Relaxed structures from a DFT study of an O vacancy near the interface of amorphous Al2O3 on amorphous In3GaZn2O8

They can include metastable forms and reference structures, such as a clean host or a free molecule. Learned potentials proposed many of the starting structures, and made any amorphous part.

A periodic cell (Al104Ga20In60O315Zn40), relaxed in HSE06:
539
Lattice="11 11 0 -11 11 0 0 0 26.1985" pbc="T T T"
O -3.435 9.441 0.232
O 0.337 10.047 0.215
O 0.343 21.06 0.202
O 7.478 9.444 0.302
In -2.63 14.451 0.328
In -2.724 3.519 0.394
O -5.457 7.168 0.618
In 2.601 3.754 0.665
In 2.612 14.752 0.664
Zn -4.051 11.182 0.834
Zn 6.9 11.226 0.811
Zn -7.416 11.311 0.754
Zn 3.583 11.363 0.781
O -1.691 5.153 1.018
In 3.866 7.605 1.007
O -1.696 16.124 0.999
Ga -5.238 5.287 1.064
O 1.448 7.692 1.112
In -1.584 9.09 1.069
In 3.472 18.46 1.092
O 1.317 18.697 1.131
In -1.652 20.083 1.093
O -5.021 13.998 1.182
O 6.002 14.199 1.152
Ga -5.236 15.888 1.169
O 3.956 5.175 1.415
In 0.162 6.055 1.373
O 3.887 16.223 1.428
In 0.142 16.982 1.425
Zn 0.073 2.405 1.603
Zn 0.092 13.415 1.624
O -1.799 2.256 1.718
O -7.735 9.659 1.749
O -1.784 13.223 1.72
O 3.283 9.736 1.798
O -7.714 13.001 1.902
O 3.312 13.058 1.933
Zn 1.366 9.581 1.957
Zn -9.675 9.704 1.951
O 1.096 3.942 2.277
O 1.065 14.992 2.275
O -1.503 7.491 2.394
O -5.126 11.021 2.444
O -1.53 18.471 2.395
O 5.868 11.153 2.459
O -2.13 10.486 2.574
O 8.862 10.496 2.587
O -10.134 11.776 2.585
O 0.883 11.81 2.574
O -4.425 16.73 2.615
O -4.42 5.668 2.748
Zn -2.48 5.722 2.705
Zn -2.494 16.708 2.676
In 5.366 13.149 2.796
In -5.714 12.974 2.853
O -7.079 7.265 3.148
O 4.019 7.24 3.167
Zn 4.094 5.173 3.429
Zn 4.116 16.188 3.434
Zn -2.104 2.71 3.548
Ga -0.645 11.094 3.467
Ga 10.33 11.076 3.513
Ga -8.665 12.541 3.473
Ga 2.358 12.532 3.486
Zn -2.14 13.688 3.538
O 0.603 6.503 3.588
In -6.7 9.441 3.563
O 0.264 9.437 3.629
In 4.282 9.469 3.602
O 0.579 17.497 3.614
O 0.246 20.424 3.634
O -3.846 12.912 3.947
O -1.531 4.492 4.028
O 7.175 12.98 3.966
O -1.565 15.478 4.005
Ga -0.773 7.725 4.109
O -6.228 14.511 4.133
Ga -0.802 18.719 4.106
Zn 2.359 7.107 4.227
O -4.849 8.906 4.238
O 6.157 8.947 4.204
In -3.707 10.659 4.182
In 7.269 10.718 4.165
O -7.372 11.412 4.236
O 4.748 14.536 4.201
In 0.667 4.441 4.297
O 3.547 11.371 4.314
In 0.652 15.43 4.319
Zn 2.323 18.113 4.296
In 6.401 6.91 4.548
O -0.958 1.467 4.625
In -4.54 6.88 4.59
O -0.971 12.457 4.607
O 2.674 5.27 4.846
O 2.662 16.278 4.849
O 1.78 2.571 4.892
O 1.778 13.584 4.888
O -2.431 7.131 4.996
O -2.476 18.134 4.982
O -8.052 8.73 5.21
O 2.951 8.696 5.214
Zn 1.194 9.483 5.385
Zn 1.168 20.469 5.392
O -2.17 10.155 5.622
O 8.826 10.171 5.6
In -4.686 13.891 5.596
In 6.328 13.896 5.634
O -4.159 16.004 5.636
O -4.115 5.002 5.7
O -0.143 8.091 5.888
O -0.176 19.087 5.887
Zn -6.653 11.512 6.045
O -4.638 11.486 6.004
O 6.366 11.507 6.009
In -2.054 15.993 6.032
In -2.01 4.971 6.063
Zn 4.343 11.523 6.066
In 3.132 14.886 6.22
In 3.095 3.895 6.25
O 0.143 4.853 6.282
O -5.849 6.918 6.251
O 5.184 6.955 6.27
O 0.088 15.859 6.28
Zn 1.162 1.587 6.527
In -1.842 12.045 6.482
In 9.158 12.043 6.497
Zn 1.17 12.592 6.526
O -6.481 13.408 6.593
O 4.534 13.405 6.623
O -2.89 13.956 6.735
O -2.871 2.951 6.764
In -2.101 8.39 6.84
In -2.136 19.4 6.821
O -9.841 10.651 6.868
O 1.172 10.656 6.87
Zn 0.4 6.572 7.057
In -7.105 8.255 7.102
In 3.892 8.258 7.115
Zn 0.363 17.572 7.064
Zn -5.139 5.476 7.32
Zn -5.141 16.473 7.294
O -0.397 2.037 7.497
O -0.4 13.035 7.488
O -1.63 6.404 7.643
O -6.678 10.283 7.59
O 4.325 10.287 7.604
O -1.672 17.416 7.627
O 2.13 13.828 7.75
O 2.131 2.805 7.766
O 1.784 18.76 7.848
O 1.796 7.766 7.863
O -3.817 8.722 7.962
O 7.181 8.748 7.977
In -4.545 10.743 7.999
In 6.448 10.76 8.012
O 4.165 4.714 8.072
O 4.172 15.713 8.088
Ga 0.936 9.469 8.223
Ga 0.932 20.464 8.224
O -2.631 11.557 8.4
O 8.368 11.558 8.412
In -6.983 13.52 8.695
In 4.005 13.537 8.708
O -0.812 9.135 8.787
In -3.221 13.771 8.836
O -0.814 20.138 8.792
O -4.175 4.823 8.925
O -5.039 12.706 8.925
O 5.958 12.715 8.937
In 7.78 13.773 8.859
O -4.185 15.817 8.899
In 0.367 2.992 9.121
In 0.366 14.004 9.105
O -6.625 8.015 9.201
O 4.374 8.023 9.216
Zn -2.374 16.59 9.239
Zn -2.357 5.587 9.251
O -1.565 3.831 9.722
O -1.57 14.836 9.704
Zn 2.263 7.514 9.816
O -9.16 9.633 9.829
O 1.831 9.643 9.835
In -7.027 10.082 9.845
Zn 2.265 18.506 9.802
In -4.445 8.13 9.855
In 6.55 8.142 9.867
In 3.965 10.091 9.854
In 4.799 5.215 10.034
O -7.698 12.04 9.974
O 3.289 12.049 9.973
In 4.803 16.214 10.049
O -4.918 10.155 10.163
O 6.074 10.168 10.183
In -1.733 11.094 10.194
In 9.272 11.088 10.201
O -0.102 1.287 10.336
Ga -0.861 8.061 10.342
O -0.114 12.305 10.334
Ga -0.865 19.056 10.339
O 1.791 3.773 10.394
O -2.505 7.194 10.407
O 1.793 14.772 10.39
O -2.51 18.192 10.404
O 0.513 6.921 10.636
O 0.511 17.915 10.623
Zn -9.446 11.43 10.662
Zn 1.54 11.442 10.661
O -6.406 14.265 10.703
O 4.595 14.265 10.719
Zn 5.947 12.647 10.932
Zn -5.051 12.657 10.927
O -3.036 12.682 10.885
O 7.966 12.678 10.895
O 3.19 6.319 11.046
O 3.191 17.326 11.049
O -5.012 6.518 11.134
O 5.987 6.511 11.127
O -1.173 9.521 11.521
O -1.174 20.512 11.524
Ga -8.036 13.825 11.567
Ga 2.961 13.825 11.572
In 1.393 5.339 11.847
In 1.394 16.341 11.843
In -1.804 2.98 11.889
In -1.797 13.98 11.873
O -7.288 9.536 12.015
O 3.712 9.533 12.016
Zn -3.159 6.421 12.155
Zn -3.16 17.415 12.151
In -6.537 7.487 12.292
In 4.462 7.48 12.287
O -8.898 12.353 12.303
O 2.096 12.356 12.305
O -0.172 4.002 12.432
O -0.17 15.004 12.425
O -3.066 4.556 12.621
O -3.064 15.55 12.614
O -4.797 8.547 12.735
O 6.204 8.539 12.728
O -5.65 12.224 12.693
O 5.343 12.22 12.696
O 2.888 4.147 12.844
Zn -5.495 10.336 12.805
Zn 5.508 10.331 12.799
O 2.885 15.149 12.847
O -0.98 1.416 13.306
Ga -1.098 8.979 13.307
O -0.98 12.421 13.308
Ga -1.096 19.972 13.309
O -2.326 7.599 13.51
O -2.325 18.592 13.509
Ga 0.841 1.456 13.595
Ga 0.839 12.46 13.6
O 0.605 8.401 13.75
In -8.546 9.449 13.664
In 2.452 9.45 13.661
O 0.608 19.399 13.751
O 0.858 5.69 13.998
O 3.395 7.529 14.009
O 0.858 16.691 13.996
O 3.398 18.532 14.014
Al -0.055 4.228 14.156
Ga -5.099 13.04 14.215
Ga 5.897 13.04 14.213
Al -0.058 15.231 14.15
Al -3.491 4.218 14.298
O -5.326 14.883 14.255
O 5.669 14.884 14.26
Al -3.484 15.218 14.294
Zn 3.845 4.476 14.378
Zn 3.838 15.482 14.384
O -3.296 13.419 14.469
O 7.703 13.418 14.461
In -3.893 8.516 14.605
In 7.107 8.51 14.601
O -9.649 10.972 14.565
O 1.352 10.973 14.564
O 0.934 2.896 14.735
O -4.654 10.465 14.691
O 6.351 10.461 14.685
O 0.929 13.902 14.74
O -1.588 9.947 14.828
O 9.415 9.942 14.829
O -1.564 4.496 15.042
Al 0.727 7.099 14.952
O -1.567 15.503 15.03
Al 0.729 18.097 14.953
In -1.86 12.091 15.213
In 9.139 12.086 15.209
O -3.73 5.699 15.373
O -3.731 16.698 15.37
O -7.958 9.38 15.736
O 3.043 9.379 15.731
O 4.039 5.768 15.913
O -0.815 7.263 15.866
Al -7.378 7.632 15.861
Al 3.622 7.628 15.855
O -5.754 12.577 15.938
O 5.247 12.576 15.936
O 4.04 16.774 15.921
O -0.813 18.261 15.867
Al -2.037 5.966 15.961
O -5.392 7.684 15.96
O 5.608 7.678 15.954
Al -2.039 16.966 15.959
O 1.904 6.871 16.213
O 1.904 17.874 16.216
O 3.006 3.526 16.281
Al -1.25 8.973 16.307
Al -9.194 10.533 16.271
Al 1.81 10.538 16.268
Al -4.854 11.071 16.307
Al 6.149 11.069 16.301
O 3.004 14.534 16.288
Al -1.249 19.97 16.309
Al -5.242 5.861 16.408
Al 5.757 5.854 16.403
Al 1.214 2.645 16.492
Al 1.209 13.655 16.499
O -2.938 8.492 16.627
O 8.062 8.484 16.625
O -0.622 2.071 16.677
Al 2.367 5.189 16.697
O -0.627 13.08 16.686
Al 2.368 16.196 16.71
O -3.175 11.419 16.799
O 7.828 11.415 16.794
O 0.273 9.735 16.936
O -8.961 12.149 16.891
O 2.037 12.158 16.886
O 0.272 20.731 16.945
O 0.643 4.311 17.043
Al -6.463 13.876 16.958
Al 4.538 13.877 16.956
O 0.64 15.32 17.057
O -5.271 15.187 17.235
O 5.73 15.189 17.233
Al -1.225 3.584 17.398
O -5.515 9.858 17.407
O 5.485 9.854 17.394
Al -1.229 14.588 17.417
O -2.111 5.168 17.543
Al -4.477 8.285 17.499
Al 6.521 8.281 17.491
O -2.116 16.169 17.541
O 8.038 13.899 17.836
O -7.171 7.765 17.873
O 3.829 7.761 17.858
O -2.966 13.903 17.854
O -4.386 6.419 17.971
O -4.39 17.414 17.973
Al -3.739 4.47 18.118
Al -3.744 15.475 18.128
O -8.427 10.277 18.233
O 2.569 10.281 18.215
Al -6.933 9.419 18.345
Al 4.061 9.418 18.324
Al 7.91 12.243 18.348
O 2.531 5.308 18.446
Al -3.09 12.245 18.352
O -6.805 13.048 18.455
O 4.196 13.049 18.453
O 2.528 16.319 18.461
Al 0.817 9.639 18.673
Al -8.465 12.15 18.718
Al 2.535 12.157 18.711
Al 0.814 20.641 18.687
O 1.419 2.581 18.83
O 1.414 13.585 18.828
Al 2.68 6.97 18.936
Al 2.684 17.979 18.958
Al 1.094 4.379 19.086
Al 1.089 15.386 19.096
O -0.805 3.507 19.189
O 1.311 8.02 19.159
O 6.788 8.558 19.245
O -4.541 11.638 19.174
O 6.457 11.633 19.162
O -0.81 14.512 19.207
O 1.305 19.02 19.172
O -4.208 8.559 19.255
O -0.862 9.109 19.273
O -0.868 20.115 19.285
O -1.682 11.906 19.376
O 9.315 11.907 19.376
O 0.033 5.769 19.452
O 0.024 16.772 19.476
Al -0.122 1.866 19.558
O -10.243 11.214 19.595
O 0.762 11.213 19.583
Al -0.121 12.868 19.562
Al -3.806 6.827 19.695
Al -3.806 17.833 19.696
O -3.519 4.775 19.872
Al -1.579 5.062 19.948
Al -0.35 7.457 19.909
O -3.522 15.777 19.888
Al -0.359 18.463 19.918
O -2.091 6.831 20.026
Al -5.941 12.581 19.965
Al 5.063 12.581 19.965
Al -1.586 16.065 19.972
O -2.096 17.835 20.031
O -6.492 9.4 20.142
O 4.492 9.403 20.117
Al -4.642 10.026 20.29
Al 6.353 10.025 20.278
Al -1.526 10.374 20.262
Al 9.463 10.379 20.275
O -7.65 11.912 20.4
O 3.332 11.923 20.397
O 3.416 6.786 20.523
O 3.41 17.804 20.552
O 1.843 4.327 20.907
O -5.088 6.425 20.881
O 5.914 6.434 20.887
O 1.825 15.33 20.905
O -5.137 13.902 20.973
O 5.893 13.873 20.968
O -3.04 10.217 21.059
O 7.945 10.233 21.066
Al 4.789 7.813 21.239
O 0.421 1.923 21.292
Al -6.202 7.798 21.292
O 0.426 12.916 21.299
Al 6.114 15.671 21.329
O -5.431 11.419 21.392
O 5.545 11.409 21.376
Al -4.888 15.698 21.358
Al -7.236 10.514 21.474
Al 3.777 10.535 21.468
Al -10.091 11.206 21.514
Al 0.932 11.199 21.484
O -1.182 4.66 21.626
O 0.135 7.445 21.62
O 2.074 9.845 21.573
O -8.946 9.851 21.563
O 0.109 18.471 21.635
Al 2.926 5.528 21.651
O -0.612 10.413 21.747
O -1.215 15.666 21.656
Al 2.91 16.526 21.653
O 10.368 10.41 21.771
O 6.115 8.839 21.92
O -4.869 8.83 21.963
Al 1.366 3.113 22.093
Al 1.346 14.129 22.097
O 4.329 15.599 22.221
O 4.354 4.651 22.282
Al 6.496 12.717 22.297
Al -4.534 12.753 22.273
Al 1.678 8.161 22.403
Al 1.665 19.183 22.397
Al 0.086 5.767 22.518
Al 0.052 16.804 22.542
O 3.612 8.221 22.56
O -7.405 8.275 22.587
Al -3.453 9.557 22.636
Al 7.482 9.605 22.651
O -2.876 13.296 22.713
O 8.152 13.323 22.688
O -3.84 4.87 22.835
O 1.854 6.311 22.805
O 1.841 17.336 22.8
O -3.874 15.879 22.904
Al -2.19 4.123 22.983
O -8.234 13.446 23.013
O 2.723 13.437 23.032
Al -2.216 15.124 23.015
O 0.614 4.053 23.33
O -7.03 10.925 23.28
O 3.95 10.943 23.282
O 0.61 15.092 23.33
Al -0.578 9.97 23.432
O 0.986 11.413 23.447
O -9.985 11.467 23.425
Al -0.657 20.94 23.445
O -2.049 8.871 23.462
O 8.861 8.875 23.496
O 7.009 11.134 23.539
Al -6.864 14.421 23.546
Al 4.119 14.411 23.521
O -3.954 11.052 23.587
O -5.436 13.372 23.694
O 5.558 13.389 23.686
O -1.215 5.881 23.76
O -1.264 16.942 23.765
O 0.699 8.789 23.857
Al -8.351 11.882 23.871
Al 2.615 11.869 23.885
O 0.695 19.829 23.866
O -6.024 6.429 24.103
Al -4.476 5.758 24.246
Al -6.899 7.89 24.213
Al 4.118 7.952 24.2
Al -2.579 12.336 24.206
Al 8.524 12.513 24.248
O 4.966 6.462 24.341
Al -5.604 10.766 24.324
Al 5.391 10.858 24.322
Al -1.768 7.368 24.433
Al -4.501 16.735 24.357
O 9.799 11.3 24.545
Al -1.874 18.379 24.488
O -1.669 3.357 24.599
O -1.207 11.276 24.558
O -1.655 14.419 24.601
O 5.416 9.135 24.699
O -3.467 7.102 24.85
O -5.641 9.073 24.8
Al 0.07 3.808 24.964
Al 0.081 14.823 24.964
O -3.54 18.084 25.032
Al 0.519 0.575 25.321
O 2.802 8.19 25.292
O -6.977 14.351 25.327
O 4.01 14.398 25.305
O 2.777 19.049 25.345
Al 0.497 11.58 25.36
O -8.661 11.602 25.536
O -4.406 4.613 25.593
Al 1.04 8.409 25.626
O 2.319 11.636 25.561
O -3.542 12.742 25.644
O 7.448 12.793 25.647
Al -5.319 13.489 25.598
Al 5.684 13.596 25.597
Al 0.969 19.415 25.627
O -4.412 15.534 25.665
O 0.419 2.283 25.843
O -0.733 7.747 25.807
Al -4.481 8.196 25.817
O -5.817 11.698 25.819
O 5.168 11.771 25.831
O -0.8 18.808 25.8
Al 6.362 8.231 25.909
O 0.392 13.297 25.852
O 1.034 4.891 25.969
O 1.049 15.904 25.97
